Relaxed structures from a DFT study of interstitial W in HfZrO4 (P-1)

They can include metastable forms and reference structures, such as a clean host or a free molecule. Learned potentials proposed many of the starting structures, and made any amorphous part.

A periodic cell (Hf12O48WZr12, charge +4), relaxed in r2SCAN:
73
Lattice="-6.0065 5.1987 -5.2178 -6.0416 -5.2094 -5.2139 -3.3502 0.0228 10.493" pbc="T T T"
O -8.57 -0.8 -6.99
Zr -10.406 0.023 -6.708
Hf -7.452 -2.357 -6.334
O -9.225 1.811 -6.137
O -10.953 -1.333 -5.275
O -6.428 -4.003 -5.197
O -11.37 1.249 -5.091
O -6.209 1.28 -5.136
O -8.089 -1.792 -4.388
O -8.058 3.377 -4.43
Hf -5.018 -2.912 -4.282
Hf -9.836 -2.826 -4.092
Hf -9.866 2.426 -4.078
Zr -12.055 -0.235 -3.665
Zr -6.986 -0.175 -3.712
O -8.667 0.848 -3.503
O -10.435 -1.359 -2.691
O -5.326 3.78 -2.67
O -4.951 -1.562 -2.614
O -5.923 -3.913 -2.526
O -5.786 1.283 -2.502
O -10.917 1.362 -2.476
O -7.494 -0.862 -1.819
O -7.636 4.298 -1.764
O -2.432 -0.86 -1.728
O -12.71 -0.811 -1.719
Zr -9.348 0.182 -1.503
Zr -4.257 0.238 -1.455
Zr -14.433 0.264 -1.496
Hf -6.451 -2.43 -1.021
Hf -6.485 2.754 -1.049
O -8.173 -3.439 -0.775
O -8.193 1.719 -0.786
O -3.105 1.787 -0.842
O -9.985 -1.26 -0.079
O -4.878 -1.264 -0.036
O -10.505 1.272 0.101
O -5.396 1.269 0.145
O -7.208 3.447 0.843
O -12.278 -1.777 0.908
O -7.189 -1.713 0.854
Hf -8.9 -2.746 1.115
Hf -8.932 2.437 1.086
Zr -11.126 -0.23 1.521
Zr -0.948 -0.255 1.562
Zr -6.032 -0.175 1.566
O -7.749 -4.291 1.829
O -2.67 0.821 1.787
O -12.949 0.871 1.79
O -7.895 0.869 1.889
O -4.462 -1.353 2.541
O -9.596 -1.273 2.57
O -9.457 3.92 2.595
O -10.057 -3.771 2.736
O -10.452 1.585 2.668
W -12.369 2.614 2.671
O -4.949 1.366 2.755
O -6.707 -0.837 3.569
Zr -3.33 0.244 3.732
Zr -8.384 0.18 3.783
Hf -5.513 -2.421 4.145
Hf -5.543 2.834 4.158
Hf -10.362 2.923 4.349
O -7.324 -3.365 4.491
O -7.29 1.801 4.454
O -9.172 -1.271 5.199
O -4.014 -1.242 5.16
O -4.432 1.341 5.34
O -8.953 4.013 5.263
O -6.17 -1.796 6.203
Hf -7.932 2.37 6.399
Zr -4.977 -0.012 6.772
O -6.813 0.813 7.056

A periodic cell (Hf12O48WZr12, charge +4), relaxed in r2SCAN:
73
Lattice="-6.0065 5.1987 -5.2178 -6.0416 -5.2094 -5.2139 -3.3502 0.0228 10.493" pbc="T T T"
O -8.519 -0.84 -7.006
Zr -10.278 0.219 -6.704
Hf -7.464 -2.457 -6.33
Hf -7.411 2.836 -6.26
O -9.129 1.787 -6.037
O -10.907 -1.284 -5.314
O -6.25 -3.833 -5.128
O -11.421 1.269 -5.081
O -6.35 1.339 -5.149
O -7.985 -1.759 -4.459
O -8.124 3.487 -4.391
Hf -9.831 -2.779 -4.136
Hf -4.729 -2.836 -4.078
Hf -9.814 2.369 -4.116
Hf -4.844 2.558 -4.123
Zr -12.053 -0.231 -3.693
Zr -6.911 -0.187 -3.655
O -8.639 0.851 -3.412
O -10.439 -1.369 -2.707
O -5.323 -1.377 -2.652
O -5.362 3.89 -2.689
O -5.884 -3.841 -2.472
O -10.923 1.309 -2.494
O -5.812 1.371 -2.496
O -7.624 -0.905 -1.76
O -2.476 -0.798 -1.805
O -7.647 4.346 -1.772
O -12.71 -0.82 -1.706
Zr -9.34 0.153 -1.498
Zr -4.302 0.164 -1.475
Zr -14.402 0.272 -1.415
Hf -6.471 2.828 -1.067
Hf -6.495 -2.434 -1.038
O -3.088 1.761 -0.896
O -8.159 1.707 -0.79
O -8.331 -3.453 -0.723
O -10.068 -1.372 -0.05
O -4.937 -1.277 -0.076
O -10.483 1.209 0.107
O -5.344 1.273 0.114
O -12.418 -1.812 0.859
O -7.2 -1.762 0.933
O -7.159 3.411 0.853
Hf -8.87 -2.758 1.147
Hf -8.875 2.358 1.078
Zr -11.272 -0.256 1.514
Zr -5.979 -0.171 1.511
Zr -0.939 -0.154 1.532
O -7.81 -4.376 1.825
O -12.966 0.834 1.804
O -7.801 0.8 1.843
O -2.656 0.903 1.794
O -4.466 -1.373 2.53
O -9.618 -1.347 2.575
O -9.395 3.775 2.637
O -10.054 -3.842 2.744
O -10.241 1.437 2.675
O -4.956 1.375 2.692
O -6.601 -0.798 3.591
Zr -8.825 0.309 3.578
Zr -3.367 0.186 3.692
Hf -5.549 2.838 4.116
Hf -5.432 -2.557 4.157
O -7.356 1.759 4.385
O -7.252 -3.37 4.457
O -3.928 -1.34 5.181
O -9.152 4.014 5.202
O -8.721 -1.025 5.29
W -6.812 0.012 5.268
O -4.882 1.063 5.253
O -6.27 -1.733 6.148
O -7.021 0.828 6.94
Zr -4.798 -0.289 6.952

A periodic cell (Hf12O48WZr12, charge +1, atomic moments summing to 0.9 μB), relaxed in r2SCAN:
73
Lattice="-6.0065 5.1987 -5.2178 -6.0416 -5.2094 -5.2139 -3.3502 0.0228 10.493" pbc="T T T"
O -8.552 -0.846 -7.031
Zr -10.269 0.258 -6.736
Hf -7.382 -2.368 -6.337
Hf -7.327 2.815 -6.251
O -9.064 1.745 -5.998
O -10.914 -1.25 -5.339
O -6.281 -3.888 -5.073
O -11.403 1.293 -5.096
O -6.285 1.319 -5.097
O -8.126 -1.715 -4.45
O -8.131 3.504 -4.394
Hf -9.794 -2.763 -4.213
Hf -9.815 2.377 -4.125
Zr -12.055 -0.198 -3.688
Zr -6.899 -0.203 -3.718
O -8.61 0.89 -3.414
O -5.297 -1.326 -2.754
O -10.471 -1.465 -2.714
O -5.352 3.885 -2.713
O -5.875 -3.821 -2.49
O -10.896 1.325 -2.495
O -5.753 1.369 -2.492
O -7.619 -0.887 -1.817
O -2.51 -0.89 -1.79
O -7.657 4.326 -1.758
O -12.685 -0.715 -1.73
Zr -9.318 0.237 -1.491
Zr -4.259 0.183 -1.517
Zr -14.442 0.266 -1.391
Hf -6.513 -2.411 -1.077
Hf -6.455 2.845 -1.064
Hf -11.598 -2.237 -1.045
O -3.052 1.743 -0.888
O -8.252 -3.457 -0.765
O -8.126 1.715 -0.766
O -4.92 -1.271 -0.131
O -10.012 -1.21 -0.078
O -10.474 1.306 0.13
O -5.341 1.28 0.167
O -12.391 -1.659 0.841
O -7.228 -1.744 0.81
O -7.131 3.426 0.877
Hf -8.929 -2.79 1.118
Hf -8.876 2.391 1.159
Zr -11.189 -0.153 1.536
Zr -6.048 -0.235 1.496
Zr -0.967 -0.174 1.565
O -7.785 -4.324 1.831
O -7.801 0.795 1.805
O -2.781 0.905 1.854
O -12.893 0.985 1.859
O -4.47 -1.374 2.513
O -9.651 -1.34 2.505
O -10.159 1.427 2.735
O -9.422 3.819 2.671
O -10.015 -3.825 2.834
O -5.279 1.158 3.058
O -6.911 -1.051 3.391
Zr -8.644 0.219 3.67
Zr -3.452 0.181 3.799
Hf -5.467 -2.408 4.172
O -7.391 1.992 4.329
O -7.241 -3.441 4.511
W -6.29 0.246 4.823
O -9.209 -1.261 5.137
O -9.146 4.003 5.232
O -3.818 -1.338 5.273
O -4.535 1.384 5.452
O -6.338 -1.536 5.931
Hf -8.073 -2.762 6.324
Hf -8.073 2.491 6.357
O -6.804 0.888 6.84
Zr -4.921 -0.208 6.968

A periodic cell (Hf12O48WZr12, charge +1, atomic moments summing to 0.9 μB), relaxed in r2SCAN:
73
Lattice="-6.0065 5.1987 -5.2178 -6.0416 -5.2094 -5.2139 -3.3502 0.0228 10.493" pbc="T T T"
O -8.554 -0.891 -7.065
Zr -10.231 0.233 -6.754
O -9.03 1.743 -6.057
O -10.893 -1.255 -5.361
O -6.25 -3.902 -5.129
O -6.231 1.306 -5.147
O -11.413 1.322 -4.999
O -8.094 -1.694 -4.486
O -8.047 3.541 -4.492
Hf -9.758 -2.805 -4.165
Hf -9.674 2.407 -4.203
Zr -6.885 -0.195 -3.769
Zr -11.987 -0.332 -3.705
O -8.601 0.914 -3.417
O -5.325 -1.323 -2.782
O -5.298 3.874 -2.757
O -10.434 -1.4 -2.736
O -5.82 -3.826 -2.489
O -5.801 1.368 -2.537
O -10.935 1.248 -2.367
O -12.811 -0.936 -1.853
O -7.659 -0.905 -1.923
O -7.64 4.301 -1.852
O -2.486 -0.877 -1.849
Zr -4.199 0.251 -1.555
Zr -14.477 0.248 -1.479
Zr -9.314 0.225 -1.503
Hf -6.47 -2.312 -1.165
Hf -6.43 2.83 -1.132
O -8.173 -3.441 -0.81
O -8.113 1.705 -0.772
O -2.969 1.724 -0.819
O -4.91 -1.236 -0.189
O -10.084 -1.252 -0.141
O -5.295 1.357 0.051
O -10.417 1.306 0.205
O -7.425 -1.433 0.609
O -7.188 3.498 0.743
O -12.376 -1.678 0.782
Hf -9.016 -2.729 1.038
Hf -8.88 2.427 1.121
Zr -11.179 -0.186 1.53
Zr -0.85 -0.188 1.487
Zr -5.993 -0.043 1.476
O -7.715 -4.237 1.731
O -2.587 0.904 1.794
W -6.255 -2.667 1.857
O -12.864 0.95 1.864
O -7.683 1.019 1.895
O -4.535 -1.428 2.477
O -9.614 -1.304 2.479
O -9.521 3.892 2.513
O -10.022 -3.815 2.742
O -4.897 1.348 2.727
O -10.029 1.377 2.768
O -6.854 -1.096 3.264
Zr -8.458 0.232 3.703
Zr -3.302 0.261 3.707
Hf -10.69 -2.35 4.137
Hf -5.57 2.822 4.127
Hf -10.64 2.863 4.128
Hf -5.489 -2.4 4.334
O -7.22 -3.545 4.525
O -7.218 1.66 4.481
O -9.118 -1.256 5.101
O -3.944 -1.211 5.15
O -9.078 3.967 5.112
O -4.477 1.321 5.329
O -6.364 -1.623 6.044
Hf -8.048 -2.777 6.337
Hf -8.013 2.415 6.326
Zr -5.104 -0.16 6.767
O -6.804 0.969 7.072

A periodic cell (Hf12O48WZr12), relaxed in r2SCAN:
73
Lattice="-6.0065 5.1987 -5.2178 -6.0416 -5.2094 -5.2139 -3.3502 0.0228 10.493" pbc="T T T"
O -8.534 -0.869 -7.017
Zr -10.268 0.202 -6.718
Hf -7.4 2.834 -6.368
Hf -7.379 -2.391 -6.307
O -9.163 1.803 -6.081
O -10.913 -1.281 -5.303
O -6.508 1.377 -5.248
O -6.304 -3.988 -5.105
O -11.408 1.262 -5.064
O -8.059 -1.729 -4.414
O -8.16 3.509 -4.425
Hf -4.809 2.364 -4.158
Hf -9.788 -2.776 -4.102
Hf -9.828 2.38 -4.13
Zr -6.803 -0.142 -3.771
Zr -12.049 -0.246 -3.664
O -8.631 0.905 -3.43
O -5.017 -1.175 -2.997
O -10.438 -1.362 -2.697
O -5.383 3.872 -2.69
O -5.844 -3.744 -2.472
O -10.937 1.347 -2.474
O -5.814 1.382 -2.461
O -12.771 -0.947 -1.763
O -7.509 -0.882 -1.822
O -2.463 -0.762 -1.766
O -7.662 4.326 -1.772
Zr -9.312 0.204 -1.538
Zr -4.207 0.263 -1.468
Zr -14.493 0.179 -1.448
Hf -6.46 2.84 -1.058
Hf -6.505 -2.411 -0.997
O -8.147 1.716 -0.79
O -3.039 1.771 -0.768
O -8.163 -3.47 -0.741
O -10.03 -1.292 -0.116
O -4.929 -1.254 -0.133
O -10.483 1.24 0.072
O -5.345 1.295 0.169
O -12.416 -1.745 0.805
O -7.211 3.476 0.814
O -7.211 -1.714 0.9
Hf -8.961 2.408 1.071
Hf -8.915 -2.811 1.152
Zr -11.224 -0.242 1.478
Zr -0.943 -0.238 1.519
Zr -6.02 -0.157 1.556
O -7.754 -4.34 1.845
O -12.99 0.731 1.815
O -7.758 0.922 1.823
O -2.644 0.905 1.848
O -9.652 -1.337 2.464
O -4.513 -1.341 2.522
O -10.223 1.422 2.627
O -9.453 3.811 2.572
O -9.991 -3.804 2.811
O -4.968 1.347 2.788
Zr -8.696 0.254 3.578
O -6.835 -0.87 3.655
Zr -3.365 0.23 3.751
Hf -5.556 -2.425 4.175
Hf -5.557 2.796 4.207
O -7.273 -3.511 4.472
O -7.266 1.572 4.579
O -9.101 -1.345 5.066
O -3.966 -1.3 5.114
O -9.154 3.931 5.174
O -4.374 1.327 5.38
W -7.365 -0.24 5.733
O -6.215 -1.956 6.215
Hf -8.064 -2.94 6.352
Zr -4.992 -0.148 6.829
O -6.69 1.087 7.162

A periodic cell (Hf24O96WZr24, charge +4), relaxed in r2SCAN:
145
Lattice="4.2063 -10.4216 -5.2528 -4.2767 -10.3946 5.2606 -6.9153 -0.0147 -10.4522" pbc="T T T"
Zr -3.65 -10.689 -14.173
O -2.036 -11.755 -13.189
O -2.491 -8.952 -12.96
O -4.378 -11.376 -12.271
O -4.195 -6.118 -12.284
Zr -0.903 -10.217 -11.978
Hf -3.128 -12.806 -11.533
Hf -3.235 -7.692 -11.427
O -4.905 -8.729 -11.2
O -4.801 -14.066 -11.147
O -6.669 -16.992 -10.683
O -6.734 -11.755 -10.572
O -1.593 -11.714 -10.58
O -6.684 -1.308 -10.562
O -6.688 -6.491 -10.539
O -7.004 -14.525 -10.333
O -2.064 -9.163 -10.345
W -5.143 -15.821 -10.165
O -3.92 -17.283 -9.692
O -3.936 -12.119 -9.673
O -3.928 -6.972 -9.601
Hf -5.695 -18.612 -9.359
Hf -0.5 -8.042 -9.397
Hf -5.588 -2.806 -9.358
Hf -5.67 -13.059 -9.316
Hf -5.66 -8.051 -9.32
Zr -7.988 -15.837 -8.917
Zr -7.902 -10.627 -8.914
Zr -2.713 -10.634 -8.923
Zr -7.798 -5.378 -8.945
Zr -2.713 -5.421 -8.946
Zr -2.432 -15.817 -8.825
O -4.377 -14.677 -8.738
O 0.683 -9.53 -8.693
O -4.448 -9.533 -8.634
O -4.453 -4.35 -8.649
O -6.019 -16.689 -8.39
O -1.137 -11.781 -7.969
O -1.132 -6.566 -8.004
O -6.284 -11.697 -7.928
O -6.34 -6.562 -7.9
O -1.592 -14.272 -7.723
O -6.697 -14.196 -7.71
O -6.76 -9.06 -7.714
O -1.623 -9.061 -7.739
O -6.752 -3.843 -7.705
O -3.415 -16.484 -7.077
O 1.702 -11.271 -7.062
O -8.597 -11.304 -7.007
O -3.448 -11.302 -7.027
O -3.419 -6.077 -7.01
Zr -0.04 -10.195 -6.782
Zr -5.181 -15.386 -6.716
Zr -5.148 -10.189 -6.728
O -8.618 -5.998 -6.745
Zr -5.126 -4.976 -6.725
Hf -2.29 -18.028 -6.322
Hf -7.41 -12.792 -6.279
Hf -2.273 -12.799 -6.32
Hf -7.324 -7.659 -6.302
Hf -2.24 -7.592 -6.327
O -3.987 -13.889 -6.064
O 1.15 -8.681 -6.056
O -4.017 -19.086 -6.034
O -9.104 -13.901 -5.982
O -9.07 -8.702 -5.974
O -3.957 -8.673 -6.024
O -3.954 -3.448 -6.037
O -5.89 -16.909 -5.424
O -0.735 -16.894 -5.371
O -0.712 -11.677 -5.367
O -0.663 -6.486 -5.361
O -5.833 -11.685 -5.322
O -5.789 -6.498 -5.285
O -1.175 -14.331 -5.16
O -6.305 -14.34 -5.096
O -6.299 -9.112 -5.105
O -1.15 -9.13 -5.122
O -6.246 -3.936 -5.082
O -1.138 -3.926 -5.119
O -3.088 -17.345 -4.467
O 2.086 -12.11 -4.479
O 2.149 -6.951 -4.491
O -3.017 -12.157 -4.428
O -8.149 -12.147 -4.38
O -2.96 -6.965 -4.402
O -2.961 -1.742 -4.418
Hf 0.344 -13.14 -4.224
Hf -4.756 -13.205 -4.134
Hf -4.668 -8.039 -4.138
Hf 0.396 -8.024 -4.146
Hf -4.654 -2.793 -4.133
Zr -1.947 -15.823 -3.809
Zr -6.929 -10.64 -3.681
Zr -1.837 -10.61 -3.733
Zr -1.785 -5.428 -3.712
O -3.626 -14.739 -3.451
O 1.564 -14.674 -3.535
O -3.561 -9.555 -3.419
O -8.667 -9.544 -3.388
O 1.598 -9.498 -3.402
O -3.542 -4.365 -3.438
O -0.343 -16.964 -2.833
O -0.244 -11.713 -2.751
O -5.363 -11.759 -2.706
O -5.246 -6.59 -2.68
O -0.171 -6.555 -2.728
O -0.878 -14.138 -2.6
O -0.762 -19.45 -2.508
O -5.896 -14.248 -2.478
O -5.865 -9.047 -2.495
O -0.736 -9.035 -2.5
O -0.686 -3.845 -2.492
Zr 0.603 -15.376 -1.888
O -2.571 -16.478 -1.833
O -7.667 -11.27 -1.757
O -2.554 -11.264 -1.79
O -2.456 -6.045 -1.748
Zr -4.311 -15.387 -1.511
Zr -4.294 -10.167 -1.498
Zr 0.822 -10.204 -1.538
Zr -4.174 -4.975 -1.461
Zr 0.873 -4.976 -1.499
Hf -1.467 -18.026 -1.139
Hf -6.498 -12.792 -1.066
Hf -1.451 -12.743 -1.116
Hf -1.34 -7.594 -1.067
Hf -1.333 -2.36 -1.111
O -3.077 -13.903 -0.774
O -3.074 -8.642 -0.795
O -3.065 -3.401 -0.833
O -4.922 -11.675 -0.092
O -0.319 -19.57 0.12
O -5.409 -9.113 0.119
O -0.296 -9.147 0.126
O -0.25 -3.929 0.115
O -2.118 -12.166 0.812
O -2.098 -6.913 0.896
Hf -3.875 -13.196 1.108
Hf -3.834 -8.008 1.072
Zr -6.068 -10.601 1.54
O -2.68 -9.52 1.819
O -2.676 -14.69 1.855
O -4.481 -11.739 2.521
Zr -3.398 -10.191 3.726

A periodic cell (Hf24O96WZr24, charge +2), relaxed in r2SCAN:
145
Lattice="4.2063 -10.4216 -5.2528 -4.2767 -10.3946 5.2606 -6.9153 -0.0147 -10.4522" pbc="T T T"
Zr -3.636 -10.691 -14.172
O -2.491 -8.966 -12.955
O -4.362 -11.352 -12.263
O -4.195 -6.124 -12.287
Zr -0.9 -10.218 -11.975
Hf -3.127 -12.809 -11.524
Hf -3.212 -7.678 -11.439
O -4.764 -14.023 -11.15
O -4.887 -8.715 -11.196
O -6.705 -17.034 -10.671
O -6.728 -11.718 -10.562
O -1.573 -11.693 -10.568
O -6.677 -1.334 -10.561
O -6.685 -6.489 -10.539
O -6.995 -14.476 -10.34
O -2.057 -9.15 -10.337
W -5.133 -15.806 -10.006
O -3.925 -12.085 -9.673
O -3.925 -6.964 -9.601
O -3.882 -17.455 -9.538
Hf -5.66 -18.597 -9.369
Hf -0.486 -8.036 -9.39
Hf -5.582 -2.818 -9.354
Hf -5.643 -13.08 -9.329
Hf -5.659 -8.037 -9.307
Zr -7.91 -15.859 -8.938
Zr -2.605 -15.797 -8.897
Zr -7.882 -10.618 -8.902
Zr -2.707 -10.623 -8.917
Zr -7.802 -5.386 -8.92
Zr -2.704 -5.426 -8.932
O 0.69 -9.534 -8.688
O -4.335 -14.566 -8.585
O -4.446 -9.519 -8.621
O -4.439 -4.353 -8.644
O -6.005 -16.739 -8.284
O -1.128 -11.762 -7.962
O -1.117 -6.564 -7.986
O -6.275 -11.703 -7.922
O -6.336 -6.555 -7.901
O -6.236 -1.348 -7.937
O -6.721 -14.209 -7.702
O -1.581 -14.248 -7.727
O -1.61 -9.053 -7.726
O -6.761 -9.04 -7.684
O -6.737 -3.846 -7.703
O 1.708 -11.284 -7.055
O -3.419 -16.44 -7.008
O -8.594 -11.31 -7
O -3.44 -11.295 -7.017
O -3.412 -6.078 -7.007
Zr -0.029 -10.194 -6.77
Zr -5.169 -15.36 -6.678
Zr -5.153 -10.177 -6.716
O -8.652 -6.043 -6.744
Zr -5.13 -4.97 -6.71
Hf -2.294 -18.001 -6.341
Hf -7.401 -12.795 -6.282
Hf -2.262 -12.799 -6.32
Hf -7.361 -7.615 -6.259
Hf -2.243 -7.592 -6.313
O -4.019 -19.074 -6.04
O -9.098 -13.905 -5.983
O -3.979 -13.862 -6.008
O -9.076 -8.723 -5.979
O -3.956 -8.668 -6.013
O 1.158 -8.686 -6.044
O -3.921 -3.458 -6.027
O -5.886 -16.901 -5.383
O -0.732 -16.897 -5.369
O -0.702 -11.682 -5.357
O -5.827 -11.685 -5.314
O -5.79 -6.482 -5.32
O -0.664 -6.49 -5.348
O -6.297 -14.331 -5.075
O -1.177 -14.335 -5.15
O -6.291 -9.119 -5.089
O -1.15 -9.13 -5.111
O -6.204 -3.886 -5.086
O -1.115 -3.928 -5.106
O 2.093 -12.126 -4.471
O 2.143 -6.959 -4.469
O -3.067 -17.353 -4.445
O -8.136 -12.166 -4.375
O -3.006 -12.145 -4.406
O -2.973 -6.952 -4.401
O -2.95 -1.737 -4.412
Hf 0.355 -13.168 -4.204
Hf -4.739 -13.201 -4.111
Hf -4.704 -8.012 -4.121
Hf 0.41 -8.025 -4.139
Hf -4.659 -2.798 -4.118
Zr -1.918 -15.825 -3.783
Zr -6.932 -10.641 -3.675
Zr -1.835 -10.605 -3.718
Zr -1.783 -5.431 -3.7
O 1.578 -14.677 -3.494
O -3.61 -14.74 -3.43
O -8.697 -9.617 -3.396
O -3.557 -9.528 -3.406
O 1.597 -9.51 -3.405
O -3.512 -4.342 -3.428
O -0.331 -16.958 -2.82
O -5.354 -11.755 -2.694
O -0.239 -11.721 -2.742
O -5.289 -6.581 -2.693
O -0.175 -6.559 -2.72
O -0.859 -14.158 -2.583
O -0.757 -19.45 -2.505
O -5.878 -14.249 -2.463
O -5.867 -9.054 -2.481
O -0.729 -9.037 -2.487
O -0.665 -3.854 -2.485
O -2.563 -16.482 -1.811
Zr 0.651 -15.383 -1.8
O -2.543 -11.264 -1.779
O -2.48 -6.06 -1.76
O -7.653 -11.271 -1.742
Zr -4.292 -15.39 -1.496
Zr -4.288 -10.162 -1.49
Zr 0.84 -10.194 -1.526
Zr -4.224 -4.981 -1.493
Zr 0.901 -4.989 -1.509
Hf -1.432 -18.022 -1.113
Hf -1.418 -12.744 -1.107
Hf -1.34 -7.583 -1.062
Hf -1.336 -2.384 -1.1
Hf -6.485 -12.791 -1.049
O -3.062 -13.891 -0.774
O -3.067 -8.646 -0.783
O -3.062 -3.431 -0.814
O -4.906 -11.673 -0.081
O -0.326 -19.61 0.118
O -5.404 -9.111 0.126
O -0.285 -9.132 0.141
O -0.244 -3.942 0.126
O -2.101 -12.162 0.822
O -2.096 -6.913 0.886
Hf -3.843 -13.211 1.118
Hf -3.833 -8.005 1.084
Zr -6.056 -10.607 1.544
O -2.647 -14.713 1.84
O -2.677 -9.522 1.822
O -4.476 -11.752 2.527
Zr -3.402 -10.199 3.736

A periodic cell (Hf24O96WZr24), relaxed in r2SCAN:
145
Lattice="4.2063 -10.4216 -5.2528 -4.2767 -10.3946 5.2606 -6.9153 -0.0147 -10.4522" pbc="T T T"
Zr -3.638 -10.642 -14.126
O -2.585 -8.952 -12.9
O -4.343 -6.104 -12.282
O -4.292 -11.307 -12.231
Zr -0.948 -10.147 -12.07
Hf -3.142 -12.842 -11.555
Hf -3.161 -7.569 -11.517
O -4.844 -13.931 -11.259
O -4.866 -8.683 -11.241
O -6.662 -1.4 -10.665
O -6.74 -16.909 -10.571
O -6.7 -11.711 -10.576
O -1.59 -11.705 -10.628
O -6.7 -6.524 -10.568
O -7.068 -19.617 -10.332
O -2.05 -9.137 -10.349
O -3.97 -17.243 -9.75
O -3.888 -12.185 -9.665
O -3.897 -6.955 -9.616
Hf -5.61 -13.245 -9.367
Hf -0.474 -8.05 -9.388
Hf -5.61 -8.049 -9.356
Hf -5.622 -2.997 -9.382
Hf -5.666 -18.292 -9.307
Zr -7.814 -10.661 -8.955
Zr -2.697 -10.648 -8.97
Zr -7.887 -15.82 -8.927
Zr -2.723 -15.841 -8.948
Zr -7.844 -5.496 -8.928
Zr -2.662 -5.452 -8.936
O -4.434 -9.561 -8.666
O 0.694 -9.547 -8.665
O -4.444 -14.724 -8.632
O -4.41 -4.396 -8.648
O -6.152 -1.438 -8.066
O -6.233 -11.777 -7.965
O -1.116 -11.778 -7.989
O -1.092 -6.58 -7.964
O -6.298 -16.887 -7.913
O -6.251 -6.597 -7.938
O -1.629 -14.265 -7.743
O -6.77 -14.248 -7.717
O -6.741 -9.09 -7.715
O -1.606 -9.071 -7.736
O -6.74 -3.913 -7.719
O -8.597 -11.415 -7.133
O 1.697 -11.31 -7.071
O -8.616 -6.217 -7.065
O -3.469 -16.527 -7.046
O -3.417 -11.299 -7.038
O -3.391 -6.092 -7.009
Zr -0.021 -10.203 -6.764
Zr -5.173 -15.382 -6.729
Zr -5.14 -10.201 -6.738
Zr -5.131 -5.022 -6.73
Hf -2.296 -18.025 -6.32
Hf -7.389 -12.812 -6.321
Hf -2.255 -12.806 -6.328
Hf -7.372 -7.637 -6.28
Hf -2.225 -7.612 -6.324
O -3.956 -3.473 -6.057
O -3.977 -19.106 -5.959
O -9.094 -13.942 -5.986
O -3.972 -13.879 -6.027
O -3.934 -8.681 -6.041
O 1.2 -8.706 -6.039
O -8.962 -8.919 -5.84
O -0.719 -16.907 -5.367
O -0.682 -11.704 -5.361
O -0.655 -6.487 -5.357
O -5.836 -16.883 -5.308
O -5.845 -11.692 -5.348
O -5.805 -6.505 -5.339
O -6.308 -14.33 -5.097
O -1.167 -14.348 -5.127
O -6.224 -9.108 -5.102
O -1.13 -9.137 -5.126
O -6.266 -3.938 -5.111
O -1.137 -3.932 -5.147
O 2.124 -12.171 -4.463
O 2.152 -6.956 -4.455
O -2.991 -1.75 -4.454
O -3.029 -17.351 -4.419
O -8.181 -12.151 -4.363
O -3.006 -12.153 -4.431
W -9.566 -10.521 -4.439
O -2.973 -6.95 -4.427
Hf 0.409 -13.239 -4.159
Hf 0.421 -8.018 -4.154
Hf -4.705 -2.811 -4.156
Hf -4.732 -13.218 -4.136
Hf -4.68 -8.02 -4.13
Zr -1.835 -15.84 -3.722
Zr -1.802 -10.644 -3.725
Zr -1.803 -5.421 -3.73
Zr -6.893 -10.554 -3.646
O -3.565 -14.741 -3.43
O 1.581 -14.746 -3.436
O -3.523 -9.547 -3.446
O 1.577 -9.494 -3.409
O -3.538 -4.329 -3.448
O -8.434 -9.163 -3.236
O -0.249 -16.97 -2.744
O -5.334 -11.782 -2.716
O -0.208 -11.774 -2.743
O -5.356 -6.553 -2.73
O -0.219 -6.562 -2.746
O -0.791 -19.44 -2.542
O -5.873 -14.261 -2.49
O -0.727 -14.268 -2.505
O -0.727 -9.057 -2.504
O -5.777 -9.037 -2.463
O -0.713 -3.855 -2.524
O -2.551 -16.501 -1.793
O -2.515 -11.293 -1.814
O -7.666 -11.246 -1.777
O -2.526 -6.08 -1.816
Zr -4.288 -15.388 -1.514
Zr 0.852 -15.405 -1.536
Zr -4.244 -10.198 -1.513
Zr 0.862 -10.172 -1.517
Zr -4.26 -4.99 -1.524
Zr 0.856 -5.003 -1.545
Hf -1.392 -17.997 -1.1
Hf -6.52 -12.78 -1.099
Hf -1.359 -12.799 -1.102
Hf -1.359 -7.595 -1.105
Hf -1.364 -2.404 -1.112
O -3.078 -13.884 -0.815
O -3.073 -8.667 -0.816
O -3.064 -3.477 -0.809
O -4.945 -11.688 -0.13
O -0.272 -14.333 0.11
O -5.388 -9.131 0.122
O -0.265 -9.135 0.102
O -0.276 -3.991 0.092
O -2.141 -12.12 0.757
O -2.135 -6.922 0.76
Hf -3.851 -13.215 1.062
Hf -3.842 -8.003 1.074
Zr -6.094 -10.622 1.499
O -2.684 -14.712 1.803
O -2.602 -9.46 1.775
O -4.524 -11.769 2.439
Zr -3.426 -10.243 3.54
